Relaxed structures from a DFT study of an adatom of Ni on free-standing monolayer 1T-HfS2

They can include metastable forms and reference structures, such as a clean host or a free molecule. Learned potentials proposed many of the starting structures, and made any amorphous part.

A slab (Hf36NiS72, charge +2, net moment 2 μB), relaxed in r2SCAN+rVV10:
109
Lattice="21.7999 0 0 -10.8999 18.8793 0 0 0 19" pbc="T T F"
S 1.896 1.096 7.573
S 19.905 1.095 7.575
S 10.901 16.691 7.573
S 5.502 1.087 7.741
S 16.299 1.086 7.741
S 0 4.181 7.731
S 3.692 4.222 7.741
S 18.109 4.223 7.741
S 9.089 13.572 7.74
S 12.711 13.572 7.74
S -7.279 16.79 7.729
S 7.281 16.791 7.731
S 9.093 1.069 7.809
S 12.708 1.068 7.808
S 7.291 4.209 7.821
S 10.9 4.206 7.844
S 14.51 4.21 7.821
S -1.83 7.341 7.767
S 1.831 7.34 7.766
S 5.471 7.341 7.808
S 9.093 7.338 7.844
S 12.709 7.337 7.844
S 16.329 7.341 7.809
S -3.645 10.481 7.784
S 0.001 10.487 7.769
S 3.647 10.483 7.784
S 7.279 10.472 7.809
S 10.9 10.461 7.821
S 14.522 10.471 7.808
S -5.458 13.624 7.766
S -1.817 13.637 7.769
S 1.819 13.636 7.77
S 5.459 13.624 7.767
S -3.627 16.795 7.766
S 0 16.796 7.784
S 3.629 16.795 7.767
Hf 0.001 0.001 8.66
Hf 3.718 0.039 9.083
Hf 18.083 0.038 9.086
Hf 1.892 3.201 9.085
Hf 19.909 3.201 9.085
Hf 9.075 15.641 9.084
Hf 12.726 15.641 9.084
Hf 10.9 0 9.24
Hf 5.494 3.172 9.241
Hf 16.308 3.172 9.24
Hf -3.647 6.326 9.225
Hf 0 6.312 9.174
Hf 3.647 6.325 9.225
Hf -5.449 9.441 9.24
Hf -1.813 9.449 9.203
Hf 1.814 9.449 9.202
Hf 5.45 9.44 9.24
Hf 10.901 12.536 9.239
Hf -7.245 12.559 9.224
Hf -3.624 12.585 9.202
Hf 0.001 12.587 9.206
Hf 3.625 12.585 9.205
Hf 7.246 12.559 9.226
Hf -5.434 15.724 9.173
Hf -1.811 15.726 9.204
Hf 1.811 15.726 9.203
Hf 5.435 15.724 9.174
Hf -3.599 18.876 9.224
Hf 3.599 18.876 9.225
Hf 9.097 3.153 9.278
Hf 12.705 3.154 9.276
Hf 7.279 6.301 9.277
Hf 10.901 6.294 9.297
Hf 14.522 6.301 9.279
Hf 9.083 9.426 9.278
Hf 12.718 9.425 9.277
S 0.001 2.002 10.497
S -9.166 17.879 10.496
S 9.168 17.879 10.497
S 3.591 2.073 10.573
S 18.21 2.074 10.574
S -1.804 5.194 10.6
S 1.805 5.194 10.599
S 0.001 8.37 10.633
S -1.816 11.538 10.643
S 1.816 11.538 10.644
S -7.304 14.72 10.598
S -3.652 14.695 10.633
S 0.001 14.684 10.644
S 3.652 14.696 10.634
S 7.306 14.721 10.599
S 10.901 14.734 10.573
S -5.5 17.846 10.598
S 5.501 17.846 10.6
S 7.25 2.084 10.681
S 10.901 2.082 10.703
S 14.55 2.084 10.68
S 5.43 5.238 10.68
S 9.077 5.241 10.721
S 12.724 5.24 10.721
S 16.371 5.237 10.681
S -3.618 8.389 10.664
S 3.619 8.389 10.664
S 7.253 8.399 10.703
S 10.901 8.4 10.721
S 14.547 8.4 10.703
S -5.444 11.553 10.663
S 5.445 11.552 10.665
S 9.08 11.56 10.68
S 12.721 11.56 10.68
S -1.826 17.819 10.664
S 1.826 17.819 10.664
Ni 0.001 0 11.427

A slab (Hf36NiS72, charge +2, net moment 2 μB), relaxed in r2SCAN+rVV10:
109
Lattice="21.7999 0 0 -10.8999 18.8793 0 0 0 19" pbc="T T F"
S 16.324 1.053 7.702
S 20.012 1.053 7.702
S 18.168 4.195 7.734
S -1.809 7.339 7.746
S 16.345 7.339 7.746
S -3.632 10.488 7.743
S 0.007 10.484 7.746
S 14.529 10.484 7.746
S -5.448 13.642 7.746
S -1.816 13.642 7.746
S 1.818 13.635 7.734
S 5.461 13.609 7.702
S 9.074 13.61 7.702
S 12.718 13.635 7.734
S 3.617 16.803 7.702
S 7.268 16.782 7.688
S 10.918 16.803 7.702
S 1.854 1.07 7.753
S 5.455 1.061 7.807
S 9.081 1.061 7.807
S 12.681 1.07 7.752
S 0.024 4.194 7.764
S 3.647 4.192 7.807
S 7.268 4.195 7.828
S 10.889 4.192 7.807
S 14.511 4.194 7.764
S 1.835 7.332 7.775
S 5.46 7.333 7.807
S 9.076 7.333 7.807
S 12.701 7.332 7.774
S 7.268 10.446 7.752
S 3.648 10.469 7.764
S 10.888 10.469 7.764
S -7.255 16.803 7.764
S -3.632 16.801 7.775
S -0.009 16.803 7.764
Hf 18.167 0.064 9.023
Hf 5.395 15.701 9.024
Hf 9.141 15.7 9.024
Hf 0.093 0.053 9.11
Hf 14.441 0.053 9.109
Hf 7.268 12.479 9.109
Hf 7.267 0.002 9.238
Hf -1.81 3.18 9.171
Hf 1.833 3.182 9.243
Hf 12.702 3.182 9.242
Hf 16.345 3.18 9.171
Hf -3.632 6.306 9.172
Hf -0.002 6.307 9.191
Hf 3.636 6.292 9.238
Hf 10.899 6.292 9.238
Hf 14.538 6.306 9.19
Hf -5.444 9.442 9.181
Hf -1.82 9.442 9.181
Hf 1.805 9.436 9.191
Hf 5.428 9.408 9.243
Hf 9.107 9.408 9.243
Hf 12.731 9.435 9.19
Hf -7.254 12.579 9.172
Hf -3.632 12.581 9.181
Hf -0.011 12.579 9.172
Hf 3.608 12.564 9.172
Hf 10.928 12.564 9.171
Hf -9.05 15.721 9.17
Hf -5.439 15.723 9.19
Hf -1.826 15.724 9.19
Hf 1.785 15.72 9.171
Hf -7.228 18.875 9.243
Hf -0.038 18.875 9.243
Hf 5.457 3.15 9.269
Hf 9.078 3.15 9.269
Hf 7.268 6.285 9.269
S -0.02 2.065 10.61
S 14.556 2.064 10.609
S 18.168 2.053 10.568
S -1.824 5.234 10.619
S 16.36 5.234 10.619
S -3.632 8.387 10.617
S -0.006 8.395 10.628
S 14.541 8.395 10.628
S -5.452 11.539 10.616
S -1.812 11.539 10.617
S 12.713 11.55 10.619
S 1.822 11.55 10.619
S 5.469 11.572 10.61
S 9.067 11.572 10.61
S -7.279 14.681 10.619
S -3.632 14.676 10.628
S 0.015 14.681 10.619
S 3.673 14.706 10.568
S 7.268 14.705 10.616
S 10.863 14.706 10.568
S -9.121 17.828 10.61
S 1.857 17.829 10.61
S 5.469 17.82 10.616
S 9.067 17.821 10.616
S 3.62 2.089 10.676
S 7.268 2.086 10.694
S 10.916 2.089 10.676
S 1.799 5.251 10.665
S 5.441 5.25 10.694
S 9.095 5.25 10.694
S 12.736 5.251 10.664
S 3.619 8.403 10.665
S 7.268 8.408 10.676
S 10.917 8.403 10.664
S -5.452 17.811 10.665
S -1.812 17.811 10.665
Ni 7.268 16.782 11.312

A slab (Hf36NiS72), relaxed in r2SCAN+rVV10:
109
Lattice="21.7999 0 0 -10.8999 18.8793 0 0 0 19" pbc="T T F"
S 5.449 1.048 7.929
S 9.084 1.047 7.927
S 12.719 1.048 7.929
S 19.984 1.049 7.86
S 1.822 1.053 7.921
S 16.347 1.053 7.921
S 0.006 4.197 7.921
S 3.624 4.19 7.934
S 7.264 4.194 7.927
S 10.904 4.194 7.927
S 14.544 4.19 7.934
S 18.162 4.198 7.922
S -1.816 7.341 7.932
S 1.816 7.341 7.929
S 5.448 7.34 7.926
S 9.084 7.342 7.925
S 12.721 7.34 7.927
S 16.353 7.341 7.93
S -3.632 10.488 7.929
S 0.001 10.489 7.929
S 3.633 10.49 7.927
S 7.268 10.492 7.926
S 10.901 10.492 7.927
S 14.536 10.49 7.927
S -5.449 13.636 7.929
S -1.816 13.635 7.929
S 1.818 13.636 7.929
S 5.451 13.638 7.929
S 9.084 13.646 7.933
S 12.718 13.637 7.929
S -7.267 16.783 7.931
S -3.633 16.782 7.929
S 0.001 16.782 7.929
S 3.636 16.783 7.931
S 7.269 16.777 7.92
S 10.9 16.777 7.921
Hf 0 0 9.335
Hf 18.17 0.001 9.332
Hf -1.815 3.146 9.334
Hf 3.634 0.002 9.368
Hf 7.268 0.002 9.365
Hf 10.901 0.002 9.365
Hf 14.534 0.002 9.368
Hf 1.806 3.14 9.36
Hf 5.447 3.145 9.367
Hf 9.084 3.148 9.36
Hf 12.722 3.145 9.368
Hf 16.362 3.14 9.36
Hf -3.633 6.293 9.369
Hf 0.002 6.293 9.368
Hf 3.63 6.291 9.367
Hf 7.266 6.293 9.36
Hf 10.902 6.293 9.361
Hf 14.538 6.291 9.368
Hf -5.45 9.439 9.366
Hf -1.816 9.439 9.365
Hf 1.819 9.44 9.365
Hf 5.452 9.439 9.36
Hf 9.084 9.441 9.361
Hf 12.717 9.439 9.36
Hf -7.266 12.586 9.365
Hf -3.632 12.587 9.366
Hf 0.001 12.586 9.365
Hf 3.635 12.586 9.365
Hf 7.267 12.59 9.367
Hf 10.901 12.59 9.368
Hf -9.084 15.732 9.367
Hf -5.45 15.733 9.365
Hf -1.816 15.733 9.366
Hf 1.818 15.734 9.365
Hf 5.451 15.733 9.368
Hf 9.084 15.744 9.359
S 0.035 2.118 10.838
S 3.636 2.097 10.803
S 7.269 2.099 10.8
S 10.899 2.099 10.8
S 14.533 2.098 10.803
S 18.134 2.117 10.838
S -1.816 5.229 10.797
S 1.818 5.247 10.803
S 5.451 5.245 10.801
S 9.084 5.245 10.798
S 12.718 5.245 10.801
S 16.351 5.246 10.803
S -3.632 8.39 10.803
S 0.001 8.39 10.803
S 3.636 8.393 10.8
S 7.268 8.391 10.797
S 10.901 8.391 10.798
S 14.533 8.393 10.801
S -5.449 11.538 10.802
S -1.816 11.537 10.802
S 1.818 11.538 10.802
S 5.45 11.536 10.8
S 9.084 11.538 10.8
S 12.718 11.536 10.8
S -7.267 14.685 10.802
S -3.633 14.684 10.802
S 0.001 14.684 10.802
S 3.635 14.685 10.802
S 7.266 14.683 10.802
S 10.902 14.683 10.802
S -9.096 17.838 10.797
S -5.45 17.831 10.803
S -1.816 17.831 10.802
S 1.818 17.831 10.803
S 5.465 17.839 10.796
S 9.084 17.791 10.837
Ni 19.985 1.049 11.14

A slab (Hf36NiS72, charge +1, net moment 1 μB), relaxed in r2SCAN+rVV10:
109
Lattice="21.7999 0 0 -10.8999 18.8793 0 0 0 19" pbc="T T F"
S 16.346 1.049 7.831
S 19.994 1.05 7.824
S 1.829 1.053 7.842
S 0.008 4.195 7.838
S 18.166 4.194 7.839
S -1.817 7.342 7.836
S 1.822 7.339 7.837
S 16.347 7.342 7.843
S -3.637 10.491 7.841
S 0 10.489 7.835
S 3.638 10.482 7.837
S 7.27 10.476 7.841
S 14.53 10.491 7.848
S -5.454 13.638 7.848
S -1.819 13.638 7.842
S 1.817 13.637 7.837
S 5.455 13.626 7.821
S 9.078 13.632 7.838
S 3.632 16.787 7.829
S 7.27 16.781 7.81
S 10.901 16.789 7.839
S 5.453 1.049 7.86
S 9.091 1.049 7.867
S 12.716 1.05 7.853
S 3.642 4.191 7.851
S 7.274 4.192 7.865
S 10.904 4.19 7.867
S 14.528 4.192 7.855
S 5.458 7.337 7.85
S 9.086 7.34 7.86
S 12.713 7.34 7.855
S 10.896 10.488 7.856
S 12.712 13.638 7.852
S -7.267 16.786 7.856
S -3.633 16.787 7.855
S 0 16.789 7.854
Hf 0.043 0.025 9.244
Hf 14.49 0.025 9.246
Hf 18.171 0.037 9.207
Hf 7.266 12.535 9.242
Hf 5.419 15.71 9.205
Hf 9.099 15.722 9.222
Hf 3.651 0 9.302
Hf 7.266 0.001 9.297
Hf 5.454 3.149 9.301
Hf 9.082 3.148 9.31
Hf -1.807 3.167 9.274
Hf 1.825 3.163 9.291
Hf 12.713 3.166 9.312
Hf 16.351 3.165 9.281
Hf -3.631 6.301 9.272
Hf 0.002 6.3 9.27
Hf 3.636 6.291 9.28
Hf 7.267 6.289 9.3
Hf 10.9 6.293 9.298
Hf 14.537 6.301 9.283
Hf -5.448 9.442 9.281
Hf -1.819 9.441 9.273
Hf 1.811 9.435 9.269
Hf 5.439 9.423 9.291
Hf 9.094 9.424 9.302
Hf 12.723 9.439 9.285
Hf -7.263 12.585 9.284
Hf -3.634 12.584 9.28
Hf -0.005 12.58 9.27
Hf 3.62 12.568 9.271
Hf 10.91 12.578 9.289
Hf -9.071 15.729 9.289
Hf -5.447 15.729 9.286
Hf -1.823 15.727 9.282
Hf 1.799 15.722 9.279
Hf -0.019 18.874 9.312
S 0.001 2.099 10.705
S 3.63 2.099 10.729
S 7.267 2.094 10.738
S 10.908 2.094 10.74
S 14.547 2.08 10.716
S 18.174 2.077 10.698
S -1.815 5.244 10.71
S 5.446 5.247 10.731
S 9.087 5.247 10.738
S 12.726 5.248 10.736
S 16.358 5.242 10.718
S 1.814 5.251 10.718
S -3.63 8.39 10.713
S 0 8.391 10.709
S 3.627 8.391 10.718
S 7.264 8.394 10.728
S 10.905 8.394 10.733
S 14.537 8.392 10.722
S -5.45 11.538 10.719
S -1.814 11.537 10.712
S 1.818 11.537 10.709
S 5.45 11.537 10.703
S 9.07 11.548 10.715
S 12.714 11.541 10.725
S -7.271 14.685 10.725
S -3.632 14.681 10.721
S 0.007 14.679 10.717
S 3.655 14.688 10.695
S 10.876 14.698 10.709
S -9.098 17.837 10.716
S -5.449 17.826 10.733
S -1.815 17.821 10.735
S 1.839 17.828 10.715
S 5.45 17.829 10.742
S 7.245 14.629 10.763
S 9.123 17.878 10.765
Ni 7.313 16.757 11.19

A slab (Hf36NiS72, charge +1, net moment 1 μB), relaxed in r2SCAN+rVV10:
109
Lattice="21.7999 0 0 -10.8999 18.8793 0 0 0 19" pbc="T T F"
S 1.886 1.088 7.659
S 19.91 1.093 7.686
S 10.902 16.704 7.656
S 5.48 1.068 7.786
S 9.09 1.059 7.825
S 12.714 1.061 7.83
S 16.328 1.068 7.806
S -0.007 4.196 7.765
S 3.678 4.216 7.763
S 7.289 4.199 7.82
S 10.909 4.197 7.846
S 14.532 4.197 7.846
S 18.14 4.207 7.806
S -1.83 7.345 7.792
S 1.823 7.347 7.772
S 5.472 7.342 7.795
S 9.099 7.333 7.829
S 12.721 7.334 7.845
S 16.338 7.34 7.829
S -3.645 10.488 7.806
S -0.006 10.493 7.785
S 3.639 10.486 7.78
S 7.279 10.47 7.794
S 10.908 10.468 7.818
S 14.529 10.478 7.823
S -5.458 13.634 7.802
S -1.824 13.641 7.796
S 1.811 13.641 7.785
S 5.449 13.629 7.772
S 9.089 13.587 7.761
S 12.716 13.6 7.783
S -7.278 16.79 7.79
S -3.635 16.791 7.803
S -0.005 16.794 7.807
S 3.626 16.794 7.793
S 7.264 16.79 7.766
Hf 0 0.001 8.815
Hf 1.856 3.189 9.146
Hf 9.068 15.675 9.144
Hf 3.681 0.026 9.177
Hf 7.286 0.002 9.25
Hf 18.124 0.002 9.193
Hf -1.838 3.184 9.193
Hf 5.474 3.165 9.244
Hf 0.006 6.315 9.205
Hf 3.645 6.313 9.216
Hf -1.816 9.448 9.227
Hf 1.818 9.448 9.211
Hf 5.452 9.439 9.227
Hf -7.258 12.569 9.248
Hf -3.63 12.587 9.235
Hf -0.001 12.588 9.224
Hf 3.628 12.583 9.211
Hf 7.255 12.566 9.214
Hf 10.898 12.555 9.242
Hf -5.442 15.729 9.227
Hf -1.815 15.732 9.235
Hf 1.811 15.73 9.227
Hf 5.436 15.718 9.204
Hf 12.718 15.679 9.174
Hf 10.902 0.001 9.261
Hf 12.715 3.149 9.288
Hf 9.093 3.152 9.277
Hf 16.337 3.155 9.278
Hf -3.637 6.31 9.251
Hf 7.276 6.298 9.258
Hf 10.903 6.292 9.287
Hf 14.532 6.295 9.287
Hf -5.449 9.439 9.26
Hf 9.084 9.43 9.257
Hf 12.718 9.43 9.275
Hf 3.617 18.876 9.252
S 0.045 2.104 10.592
S 3.605 2.095 10.625
S 1.823 5.237 10.625
S 7.279 14.684 10.624
S 10.889 14.71 10.623
S 9.104 17.789 10.591
S -9.142 17.862 10.589
S 7.256 2.096 10.692
S 10.899 2.089 10.713
S 14.545 2.085 10.708
S 18.211 2.074 10.653
S -1.798 5.235 10.653
S 5.439 5.249 10.676
S 9.077 5.246 10.711
S 12.721 5.243 10.725
S 16.368 5.243 10.708
S -3.62 8.396 10.685
S 0.007 8.387 10.653
S 3.629 8.395 10.656
S 7.258 8.397 10.686
S 10.896 8.397 10.71
S 14.541 8.398 10.712
S -5.447 11.547 10.686
S -1.814 11.54 10.667
S 1.819 11.537 10.654
S 5.446 11.542 10.656
S 9.075 11.546 10.674
S 12.713 11.549 10.69
S -7.292 14.703 10.652
S -3.644 14.691 10.671
S 0 14.682 10.667
S 3.642 14.681 10.653
S -5.478 17.844 10.654
S -1.823 17.825 10.688
S 1.82 17.818 10.686
S 5.47 17.82 10.653
Ni 21.747 0.031 11.344

A slab (Hf36NiS72, charge +2, net moment 2 μB), relaxed in HSE06:
109
Lattice="21.8967 0 0 -10.9484 18.9631 0 0 0 19" pbc="T T F"
S 16.37 1.062 7.624
S 20.129 1.061 7.629
S 5.496 13.645 7.625
S 9.105 13.645 7.625
S 3.617 16.9 7.624
S 7.3 16.857 7.564
S 10.984 16.901 7.629
S 1.872 1.081 7.705
S 12.726 1.082 7.698
S 0.034 4.213 7.705
S 14.567 4.214 7.701
S 18.25 4.215 7.664
S -1.813 7.371 7.681
S 1.848 7.362 7.716
S 12.753 7.363 7.714
S 16.415 7.371 7.679
S -3.648 10.536 7.676
S 0.01 10.529 7.68
S 3.668 10.508 7.703
S 7.3 10.48 7.7
S 10.933 10.509 7.702
S 14.591 10.53 7.68
S -5.471 13.707 7.681
S -1.824 13.706 7.68
S 1.826 13.696 7.664
S 12.775 13.696 7.664
S -7.283 16.885 7.705
S -3.648 16.882 7.716
S -0.014 16.885 7.702
S 5.48 1.07 7.757
S 9.119 1.07 7.754
S 3.667 4.211 7.757
S 7.3 4.214 7.779
S 10.933 4.211 7.754
S 5.486 7.362 7.755
S 9.114 7.362 7.754
Hf 18.248 0.071 8.891
Hf 5.414 15.768 8.891
Hf 9.187 15.767 8.891
Hf 14.488 0.065 9.05
Hf 0.11 0.063 9.06
Hf -1.816 3.197 9.099
Hf 16.417 3.198 9.096
Hf -3.648 6.336 9.099
Hf 0 6.335 9.125
Hf 14.601 6.336 9.122
Hf -5.468 9.485 9.109
Hf -1.827 9.485 9.11
Hf 1.814 9.476 9.125
Hf 12.787 9.476 9.123
Hf 7.3 12.514 9.052
Hf -7.285 12.635 9.099
Hf -3.648 12.638 9.11
Hf -0.011 12.636 9.099
Hf 3.623 12.618 9.097
Hf 10.978 12.618 9.097
Hf -9.087 15.791 9.099
Hf -5.461 15.795 9.125
Hf -1.834 15.795 9.124
Hf 1.791 15.792 9.096
Hf 3.696 -0.001 9.191
Hf 7.3 0.005 9.181
Hf 10.904 -0.001 9.187
Hf 1.847 3.201 9.191
Hf 5.484 3.166 9.218
Hf 9.117 3.166 9.216
Hf 12.753 3.202 9.187
Hf 3.654 6.319 9.182
Hf 7.3 6.312 9.216
Hf 10.946 6.32 9.18
Hf 5.451 9.444 9.188
Hf 9.15 9.444 9.187
S 18.247 2.049 10.467
S -0.023 2.08 10.548
S 14.623 2.078 10.542
S -1.835 5.257 10.545
S 16.434 5.256 10.543
S -3.648 8.424 10.541
S -5.476 11.591 10.541
S -1.819 11.591 10.541
S 1.831 11.605 10.544
S 5.489 11.624 10.544
S 9.112 11.624 10.543
S 12.77 11.604 10.544
S -7.313 14.745 10.545
S 0.018 14.747 10.544
S 3.702 14.78 10.467
S 7.3 14.82 10.499
S 10.899 14.778 10.467
S -9.158 17.903 10.548
S 1.864 17.905 10.542
S 5.534 17.876 10.499
S 9.061 17.873 10.501
S 3.638 2.1 10.622
S 7.301 2.095 10.639
S 10.964 2.1 10.618
S 1.806 5.28 10.605
S 5.465 5.275 10.639
S 9.137 5.275 10.638
S 12.795 5.279 10.602
S -0.007 8.434 10.557
S 3.631 8.441 10.604
S 7.301 8.444 10.619
S 10.97 8.44 10.602
S 14.607 8.433 10.555
S -3.648 14.74 10.557
S -5.472 17.887 10.604
S -1.822 17.887 10.603
Ni 7.295 16.855 11.436

A slab (Hf36NiS72, charge +2, net moment 2 μB), relaxed in HSE06:
109
Lattice="21.8967 0 0 -10.9484 18.9631 0 0 0 19" pbc="T T F"
S 1.913 1.105 7.529
S 19.985 1.107 7.531
S 10.951 16.757 7.526
S 5.531 1.094 7.704
S 16.367 1.097 7.707
S -0.001 4.193 7.705
S 3.712 4.241 7.704
S 18.184 4.244 7.712
S -1.84 7.371 7.74
S 1.836 7.37 7.733
S -0.002 10.532 7.737
S 3.661 10.527 7.745
S 9.133 13.627 7.699
S 12.769 13.626 7.704
S -5.483 13.684 7.737
S -1.828 13.696 7.738
S 1.825 13.697 7.732
S 5.484 13.686 7.726
S -7.316 16.867 7.701
S -3.645 16.869 7.734
S -0.001 16.871 7.75
S 3.645 16.871 7.73
S 7.319 16.87 7.697
S 9.134 1.074 7.775
S 12.764 1.076 7.776
S 7.326 4.228 7.785
S 10.95 4.225 7.813
S 14.573 4.231 7.793
S 5.497 7.371 7.77
S 9.136 7.368 7.808
S 12.766 7.369 7.815
S 16.401 7.373 7.783
S -3.663 10.527 7.757
S 7.313 10.515 7.768
S 10.952 10.504 7.786
S 14.587 10.515 7.78
Hf 0 0 8.594
Hf 3.74 0.045 9.042
Hf 18.157 0.046 9.043
Hf 1.909 3.216 9.044
Hf 19.988 3.217 9.048
Hf 9.119 15.702 9.037
Hf 12.78 15.701 9.04
Hf 0.001 6.337 9.142
Hf -5.46 15.795 9.139
Hf 5.462 15.795 9.132
Hf 10.949 -0.001 9.201
Hf 5.525 3.19 9.201
Hf 9.139 3.167 9.241
Hf 12.759 3.167 9.245
Hf 16.373 3.19 9.208
Hf 7.313 6.331 9.237
Hf 14.585 6.331 9.248
Hf -3.664 6.355 9.196
Hf 3.665 6.355 9.184
Hf -5.473 9.482 9.209
Hf -1.821 9.49 9.171
Hf 1.822 9.49 9.164
Hf 5.474 9.482 9.194
Hf 9.123 9.465 9.236
Hf 12.775 9.465 9.244
Hf -7.276 12.612 9.19
Hf -3.64 12.641 9.171
Hf 0.001 12.642 9.17
Hf 3.641 12.641 9.159
Hf 7.278 12.612 9.178
Hf 10.949 12.584 9.199
Hf -1.819 15.796 9.167
Hf 1.82 15.796 9.162
Hf -3.612 18.959 9.186
Hf 3.613 18.959 9.186
Hf 10.949 6.321 9.264
S 0.001 1.986 10.434
S -9.226 17.969 10.431
S 9.228 17.967 10.43
S 3.611 2.084 10.532
S 18.288 2.081 10.536
S 7.34 14.783 10.549
S 10.947 14.796 10.529
S 7.284 2.094 10.639
S 14.613 2.091 10.643
S -1.813 5.214 10.563
S 1.818 5.215 10.557
S 5.456 5.262 10.637
S 16.442 5.26 10.648
S -3.634 8.427 10.631
S 0.003 8.406 10.595
S 3.638 8.427 10.618
S -5.469 11.604 10.628
S -1.822 11.59 10.606
S 1.828 11.589 10.599
S 5.47 11.602 10.614
S 9.118 11.609 10.634
S 12.775 11.61 10.641
S 0.002 14.75 10.601
S -7.341 14.785 10.557
S -3.669 14.762 10.595
S 3.671 14.76 10.586
S -5.525 17.929 10.557
S -1.833 17.899 10.623
S 1.834 17.897 10.621
S 5.525 17.926 10.554
S 10.948 2.09 10.664
S 9.115 5.264 10.681
S 12.779 5.263 10.686
S 7.285 8.437 10.658
S 10.946 8.438 10.682
S 14.61 8.437 10.67
Ni -10.947 18.959 11.474

A slab (Hf36NiS72, charge +1, net moment 1 μB), relaxed in HSE06:
109
Lattice="21.8967 0 0 -10.9484 18.9631 0 0 0 19" pbc="T T F"
S 20.076 1.05 7.74
S 1.84 1.057 7.743
S 0.006 4.212 7.743
S 18.246 4.21 7.748
S -1.826 7.375 7.74
S 1.829 7.372 7.74
S 16.419 7.375 7.749
S -3.653 10.538 7.746
S -0.001 10.537 7.74
S 3.654 10.531 7.744
S 7.303 10.521 7.744
S -1.827 13.698 7.748
S 1.827 13.699 7.747
S 5.48 13.693 7.74
S 3.652 16.86 7.75
S 16.421 1.048 7.751
S 5.478 1.052 7.761
S 9.13 1.053 7.767
S 12.77 1.055 7.758
S 3.657 4.21 7.751
S 7.306 4.21 7.764
S 10.952 4.208 7.768
S 14.593 4.21 7.761
S 5.482 7.371 7.751
S 9.127 7.373 7.761
S 12.77 7.374 7.759
S 10.945 10.538 7.764
S 14.594 10.539 7.755
S -5.479 13.698 7.755
S 9.121 13.704 7.762
S 12.766 13.7 7.766
S -7.302 16.858 7.763
S -3.65 16.859 7.758
S 0.001 16.863 7.76
S 7.304 16.853 7.767
S 10.941 16.853 7.76
Hf 0.053 0.028 9.141
Hf 18.252 0.041 9.139
Hf 7.301 12.581 9.144
Hf 5.439 15.777 9.137
Hf 3.672 -0.001 9.202
Hf 7.3 0.001 9.195
Hf 14.549 0.028 9.155
Hf -1.815 3.182 9.178
Hf 1.835 3.18 9.191
Hf 5.48 3.162 9.196
Hf 9.122 3.161 9.205
Hf 12.767 3.18 9.212
Hf 16.421 3.181 9.187
Hf -3.648 6.329 9.174
Hf 0.001 6.329 9.169
Hf 3.653 6.319 9.177
Hf 7.3 6.315 9.196
Hf 10.948 6.319 9.195
Hf 14.6 6.329 9.184
Hf -5.472 9.484 9.183
Hf -1.827 9.483 9.174
Hf 1.818 9.477 9.169
Hf 5.462 9.463 9.192
Hf 9.136 9.463 9.203
Hf 12.78 9.48 9.188
Hf -7.295 12.64 9.19
Hf -3.65 12.64 9.183
Hf -0.006 12.637 9.174
Hf 3.636 12.623 9.178
Hf 10.958 12.631 9.199
Hf -9.109 15.8 9.198
Hf -5.47 15.798 9.188
Hf -1.831 15.797 9.184
Hf 1.806 15.794 9.186
Hf 9.142 15.792 9.172
Hf -0.02 18.959 9.212
S 0.005 2.106 10.602
S 3.648 2.11 10.623
S 7.299 2.104 10.631
S 10.952 2.105 10.635
S 14.606 2.094 10.618
S 18.253 2.098 10.608
S -1.822 5.269 10.609
S 1.823 5.275 10.613
S 5.47 5.27 10.623
S 9.126 5.269 10.631
S 12.78 5.272 10.632
S 16.429 5.268 10.617
S -3.646 8.427 10.611
S 0 8.428 10.605
S 3.642 8.427 10.613
S 7.296 8.428 10.623
S 10.953 8.428 10.63
S 14.601 8.429 10.62
S -5.473 11.588 10.619
S -1.822 11.587 10.611
S 1.825 11.586 10.609
S 5.477 11.585 10.603
S 9.11 11.591 10.617
S 12.772 11.59 10.628
S -3.648 14.746 10.62
S 0.003 14.744 10.617
S 3.66 14.749 10.608
S -7.3 14.75 10.627
S 10.934 14.758 10.63
S -9.132 17.921 10.615
S -5.471 17.906 10.63
S -1.826 17.901 10.632
S 1.84 17.909 10.618
S 7.273 14.687 10.665
S 5.465 17.913 10.653
S 9.169 17.964 10.666
Ni 7.347 16.833 11.26
